Relaxed structures from a DFT study of H2S adsorbed on GaAs(100)-(2×2), ending in As dimers with one H each

They can include metastable forms and reference structures, such as a clean host or a free molecule. Learned potentials proposed many of the starting structures, and made any amorphous part.

A slab (As40Ga32H10S), relaxed in r2SCAN+rVV10 with the first 36 atoms held:
83
Lattice="11.2952 0 0 0 11.2952 0 0 0 31" pbc="T T F"
H 3.93 3.989 5
H 10.189 4.482 5
H 9.578 9.637 5
H 4.541 10.13 5
As 6.582 0.918 6.049
As 1.889 1.906 6.049
As 0.935 6.565 6.049
As 7.537 7.554 6.049
As 3.645 3.647 6.444
As 10.473 4.824 6.444
As 9.293 9.295 6.444
As 4.826 10.472 6.444
Ga 2.819 0.202 7.573
Ga 5.653 2.621 7.573
Ga 0.199 2.83 7.589
Ga 2.625 5.642 7.589
Ga 8.466 5.85 7.573
Ga 0.005 8.269 7.573
Ga 5.846 8.477 7.589
Ga 8.273 11.289 7.589
As 9.883 1.412 8.899
As 7.059 4.236 8.864
As 4.236 7.059 8.899
As 1.412 9.883 8.864
As 4.236 1.412 9.125
As 9.883 7.059 9.125
As 1.412 4.236 9.158
As 7.059 9.883 9.158
Ga 0 0 10.434
Ga 5.648 0 10.434
Ga 2.824 2.824 10.434
Ga 8.471 2.824 10.434
Ga 0 5.648 10.434
Ga 5.648 5.648 10.434
Ga 2.824 8.471 10.434
Ga 8.471 8.471 10.434
As 4.288 4.191 11.839
As 9.832 4.279 11.839
As 9.934 9.841 11.84
As 4.184 9.928 11.839
As 1.454 1.362 11.853
As 7.019 1.461 11.853
As 7.1 7.01 11.853
As 1.371 7.109 11.853
Ga 8.491 0.001 13.116
Ga 11.274 2.822 13.114
Ga 2.846 5.649 13.112
Ga 5.626 8.471 13.114
Ga 5.647 2.844 13.402
Ga 8.467 5.62 13.4
Ga 0.004 8.499 13.399
Ga 2.826 11.275 13.401
As 1.415 4.233 14.443
As 7.051 9.891 14.446
As 9.883 1.412 14.477
As 4.237 7.059 14.474
As 4.237 1.412 14.877
As 7.056 4.232 14.906
As 9.882 7.06 14.862
As 1.417 9.886 14.903
Ga 11.266 0.239 16.094
Ga 8.502 2.584 16.098
Ga 2.593 2.863 16.079
Ga 0.238 5.618 16.061
Ga 5.613 5.885 16.097
Ga 2.858 8.233 16.094
Ga 8.229 8.502 16.059
Ga 5.878 11.262 16.092
As 10.473 3.655 17.214
As 3.629 4.843 17.229
As 4.84 9.279 17.226
As 9.296 10.463 17.212
As 7.562 0.901 17.628
As 0.916 1.922 17.622
As 1.885 6.572 17.62
As 6.584 7.549 17.622
H 9.618 10.114 18.648
H 10.154 4.002 18.651
H 3.947 4.516 18.668
H 4.513 9.602 18.664
S 4.416 1.588 19.14
H 3.184 1.502 19.673
H 4.923 0.658 19.965

A slab (As40Ga32H10S), relaxed in r2SCAN+rVV10 with the first 36 atoms held:
83
Lattice="11.2952 0 0 0 11.2952 0 0 0 31" pbc="T T F"
H 3.93 3.989 5
H 10.189 4.482 5
H 9.578 9.637 5
H 4.541 10.13 5
As 6.582 0.918 6.049
As 1.889 1.906 6.049
As 0.935 6.565 6.049
As 7.537 7.554 6.049
As 3.645 3.647 6.444
As 10.473 4.824 6.444
As 9.293 9.295 6.444
As 4.826 10.472 6.444
Ga 2.819 0.202 7.573
Ga 5.653 2.621 7.573
Ga 0.199 2.83 7.589
Ga 2.625 5.642 7.589
Ga 8.466 5.85 7.573
Ga 0.005 8.269 7.573
Ga 5.846 8.477 7.589
Ga 8.273 11.289 7.589
As 9.883 1.412 8.899
As 7.059 4.236 8.864
As 4.236 7.059 8.899
As 1.412 9.883 8.864
As 4.236 1.412 9.125
As 9.883 7.059 9.125
As 1.412 4.236 9.158
As 7.059 9.883 9.158
Ga 0 0 10.434
Ga 5.648 0 10.434
Ga 2.824 2.824 10.434
Ga 8.471 2.824 10.434
Ga 0 5.648 10.434
Ga 5.648 5.648 10.434
Ga 2.824 8.471 10.434
Ga 8.471 8.471 10.434
As 4.288 4.191 11.839
As 9.832 4.278 11.84
As 9.933 9.841 11.84
As 4.184 9.927 11.838
As 1.453 1.363 11.853
As 7.018 1.462 11.853
As 7.101 7.01 11.854
As 1.371 7.109 11.853
Ga 8.49 0.001 13.116
Ga 11.275 2.822 13.114
Ga 2.846 5.648 13.112
Ga 5.627 8.472 13.114
Ga 5.647 2.844 13.402
Ga 8.467 5.619 13.4
Ga 0.003 8.498 13.399
Ga 2.827 11.276 13.4
As 1.418 4.231 14.444
As 7.05 9.892 14.448
As 9.882 1.413 14.477
As 4.237 7.059 14.473
As 4.238 1.412 14.875
As 7.056 4.231 14.907
As 9.882 7.059 14.862
As 1.417 9.887 14.9
Ga 11.266 0.236 16.092
Ga 8.501 2.581 16.102
Ga 2.595 2.859 16.082
Ga 0.238 5.616 16.06
Ga 5.614 5.886 16.096
Ga 2.856 8.232 16.09
Ga 8.23 8.502 16.059
Ga 5.879 11.268 16.094
As 10.473 3.654 17.216
As 3.629 4.844 17.227
As 4.837 9.282 17.222
As 9.3 10.459 17.21
As 7.566 0.895 17.632
As 0.915 1.92 17.619
As 1.884 6.572 17.619
As 6.581 7.553 17.622
H 9.625 10.11 18.645
H 10.158 3.999 18.653
H 3.95 4.532 18.67
H 4.505 9.597 18.663
S 4.514 1.726 19.163
H 3.196 1.685 19.442
H 4.758 0.56 19.782

A slab (As40Ga32H10S), relaxed in r2SCAN+rVV10 with the first 36 atoms held:
83
Lattice="11.2952 0 0 0 11.2952 0 0 0 31" pbc="T T F"
H 3.93 3.989 5
H 10.189 4.482 5
H 9.578 9.637 5
H 4.541 10.13 5
As 6.582 0.918 6.049
As 1.889 1.906 6.049
As 0.935 6.565 6.049
As 7.537 7.554 6.049
As 3.645 3.647 6.444
As 10.473 4.824 6.444
As 9.293 9.295 6.444
As 4.826 10.472 6.444
Ga 2.819 0.202 7.573
Ga 5.653 2.621 7.573
Ga 0.199 2.83 7.589
Ga 2.625 5.642 7.589
Ga 8.466 5.85 7.573
Ga 0.005 8.269 7.573
Ga 5.846 8.477 7.589
Ga 8.273 11.289 7.589
As 9.883 1.412 8.899
As 7.059 4.236 8.864
As 4.236 7.059 8.899
As 1.412 9.883 8.864
As 4.236 1.412 9.125
As 9.883 7.059 9.125
As 1.412 4.236 9.158
As 7.059 9.883 9.158
Ga 0 0 10.434
Ga 5.648 0 10.434
Ga 2.824 2.824 10.434
Ga 8.471 2.824 10.434
Ga 0 5.648 10.434
Ga 5.648 5.648 10.434
Ga 2.824 8.471 10.434
Ga 8.471 8.471 10.434
As 4.289 4.191 11.839
As 9.831 4.279 11.839
As 9.935 9.84 11.839
As 4.183 9.928 11.839
As 1.453 1.363 11.853
As 7.018 1.461 11.853
As 7.1 7.01 11.853
As 1.371 7.109 11.853
Ga 8.492 0.002 13.114
Ga 11.273 2.821 13.114
Ga 2.846 5.649 13.112
Ga 5.625 8.47 13.112
Ga 5.647 2.844 13.403
Ga 8.466 5.62 13.4
Ga 0.005 8.498 13.4
Ga 2.824 11.275 13.403
As 1.415 4.234 14.441
As 7.055 9.886 14.442
As 9.883 1.412 14.478
As 4.236 7.059 14.474
As 4.236 1.412 14.877
As 7.056 4.232 14.905
As 9.883 7.06 14.862
As 1.415 9.886 14.905
Ga 11.265 0.239 16.097
Ga 8.501 2.585 16.098
Ga 2.59 2.865 16.079
Ga 0.239 5.619 16.061
Ga 5.611 5.883 16.096
Ga 2.86 8.235 16.096
Ga 8.231 8.5 16.061
Ga 5.88 11.254 16.082
As 10.476 3.653 17.215
As 3.628 4.843 17.228
As 4.843 9.276 17.228
As 9.29 10.466 17.215
As 7.553 0.905 17.627
As 0.918 1.919 17.625
As 1.886 6.573 17.62
As 6.585 7.546 17.619
H 10.156 4.001 18.651
H 3.945 4.508 18.664
H 4.525 9.607 18.665
H 9.61 10.117 18.651
S 4.257 1.429 19.11
H 5.13 1.01 20.04
H 3.275 1.633 20.003
